Relaxed structures from a DFT study of these cases:
- an inhibitor layer of thiophene (bound by thiophene → C4H4S*) on bare W(110)
- a full inhibitor layer of thiophene (bound by thiophene → C4H4S*) on bare W(110)

They can include metastable forms and reference structures, such as a clean host or a free molecule. Learned potentials proposed many of the starting structures, and made any amorphous part.

A slab (C4H4SW84), relaxed in r2SCAN+rVV10 with the first 42 atoms held:
93
Lattice="12.9382 0 0 -5.9863 11.47 0 0 0 25" pbc="T T F"
W 3.862 0.273 6
W 11.586 0.819 6
W 6.373 1.365 6
W 1.159 1.912 6
W 8.883 2.458 6
W 3.669 3.004 6
W -1.545 3.55 6
W 6.179 4.096 6
W 0.965 4.643 6
W 8.69 5.189 6
W 3.476 5.735 6
W -1.738 6.281 6
W 5.986 6.827 6
W 0.772 7.374 6
W 8.497 7.92 6
W 3.283 8.466 6
W -1.931 9.012 6
W 5.793 9.558 6
W 0.579 10.104 6
W -4.635 10.651 6
W 3.09 11.197 6
W 0 0 8.235
W 7.724 0.546 8.235
W 2.51 1.092 8.235
W 10.235 1.639 8.235
W 5.021 2.185 8.235
W -0.193 2.731 8.235
W 7.531 3.277 8.235
W 2.317 3.823 8.235
W 10.042 4.37 8.235
W 4.828 4.916 8.235
W -0.386 5.462 8.235
W 7.338 6.008 8.235
W 2.124 6.554 8.235
W -3.09 7.101 8.235
W 4.635 7.647 8.235
W -0.579 8.193 8.235
W 7.145 8.739 8.235
W 1.931 9.285 8.235
W -3.283 9.832 8.235
W 4.441 10.378 8.235
W -0.772 10.924 8.235
W 3.862 0.268 10.476
W 11.582 0.828 10.458
W 6.377 1.367 10.469
W 1.157 1.911 10.477
W 8.885 2.457 10.47
W 3.671 3.004 10.467
W -1.543 3.551 10.472
W 6.182 4.092 10.463
W 0.965 4.644 10.472
W 8.706 5.2 10.48
W 3.47 5.732 10.467
W -1.732 6.281 10.459
W 5.991 6.844 10.48
W 0.772 7.376 10.474
W 8.497 7.936 10.519
W 3.284 8.464 10.473
W -1.928 8.995 10.465
W 5.792 9.574 10.468
W 0.583 10.11 10.466
W -4.648 10.644 10.485
W 3.091 11.197 10.473
W 7.74 0.55 12.64
W 2.559 1.169 12.616
W 10.244 1.619 12.627
W 5.039 2.196 12.641
W -0.172 2.726 12.633
W 7.551 3.259 12.629
W 2.314 3.838 12.647
W 10.052 4.354 12.618
W 4.818 4.926 12.622
W -0.393 5.459 12.625
W 2.106 6.548 12.637
W 4.592 7.644 12.621
W -0.567 8.197 12.604
W 1.93 9.295 12.636
W 4.437 10.376 12.608
W -0.744 10.943 12.629
W 0.045 0.001 12.676
W 7.298 5.942 12.65
W -3.213 9.884 12.728
W -3.071 7.11 12.777
W 7.093 8.741 12.776
C -4.961 10.156 14.165
H -5.455 11.099 14.604
S 7.539 7.202 14.664
C -3.616 7.339 14.894
C -3.746 9.926 14.915
C -3.074 8.672 14.997
H -2.091 8.728 15.457
H -3.304 10.745 15.478
H -3.228 6.608 15.598

A slab (C12H12S3W84), relaxed in r2SCAN+rVV10 with the first 42 atoms held:
111
Lattice="12.9382 0 0 -5.9863 11.47 0 0 0 25" pbc="T T F"
W 3.862 0.273 6
W 11.586 0.819 6
W 6.373 1.365 6
W 1.159 1.912 6
W 8.883 2.458 6
W 3.669 3.004 6
W -1.545 3.55 6
W 6.179 4.096 6
W 0.965 4.643 6
W 8.69 5.189 6
W 3.476 5.735 6
W -1.738 6.281 6
W 5.986 6.827 6
W 0.772 7.374 6
W 8.497 7.92 6
W 3.283 8.466 6
W -1.931 9.012 6
W 5.793 9.558 6
W 0.579 10.104 6
W -4.635 10.651 6
W 3.09 11.197 6
W 0 0 8.235
W 7.724 0.546 8.235
W 2.51 1.092 8.235
W 10.235 1.639 8.235
W 5.021 2.185 8.235
W -0.193 2.731 8.235
W 7.531 3.277 8.235
W 2.317 3.823 8.235
W 10.042 4.37 8.235
W 4.828 4.916 8.235
W -0.386 5.462 8.235
W 7.338 6.008 8.235
W 2.124 6.554 8.235
W -3.09 7.101 8.235
W 4.635 7.647 8.235
W -0.579 8.193 8.235
W 7.145 8.739 8.235
W 1.931 9.285 8.235
W -3.283 9.832 8.235
W 4.441 10.378 8.235
W -0.772 10.924 8.235
W 1.158 1.917 10.431
W 0.579 10.108 10.45
W 3.852 0.255 10.472
W 11.571 0.804 10.487
W 6.359 1.367 10.475
W 8.884 2.467 10.479
W 3.673 3.005 10.474
W -1.537 3.58 10.476
W 6.179 4.09 10.465
W 0.965 4.637 10.475
W 8.688 5.206 10.46
W 3.481 5.732 10.472
W -1.742 6.283 10.481
W 6.003 6.82 10.452
W 0.778 7.358 10.483
W 8.506 7.95 10.469
W 3.3 8.488 10.477
W -1.925 9.012 10.482
W 5.789 9.552 10.478
W -4.633 10.658 10.477
W 3.079 11.2 10.477
W 2.529 1.159 12.648
W -0.188 2.686 12.644
W 7.512 3.247 12.636
W 4.81 4.894 12.636
W 7.317 5.98 12.588
W 2.139 6.574 12.645
W 7.104 8.687 12.637
W 0.066 0.019 12.652
W 7.765 0.582 12.657
W 10.269 1.638 12.653
W 5.026 2.227 12.655
W 2.302 3.875 12.66
W 9.987 4.341 12.716
W -3.119 7.068 12.663
W 4.635 7.569 12.686
W -0.588 8.238 12.658
W 1.905 9.279 12.679
W -0.748 10.967 12.685
W -0.334 5.524 12.781
W -3.365 9.793 12.798
W 4.554 10.405 12.79
C 0.51 4.085 14.208
C 5.361 8.977 14.241
C -4.176 11.241 14.223
S -2.029 5.829 14.544
S -1.649 9.484 14.544
S 2.836 10.755 14.519
C 4.089 0.814 14.62
C 11.178 3.031 14.618
C 3.078 7.95 14.646
H 1.543 4.124 14.67
H 6.389 8.985 14.702
H -5.204 11.227 14.692
C 2.638 0.79 14.824
C -0.304 3.069 14.823
C 10.235 4.154 14.815
C 2.141 9.088 14.785
C -0.96 11.154 14.789
C 4.528 7.978 14.861
H 4.544 1.745 15.007
H 10.736 2.097 15.013
H 2.619 7.035 15.057
H 2.214 1.525 15.504
H 0.119 2.357 15.529
H 4.953 7.244 15.539
H 9.495 4.098 15.606
H 1.389 9.046 15.568
H -0.196 11.212 15.558
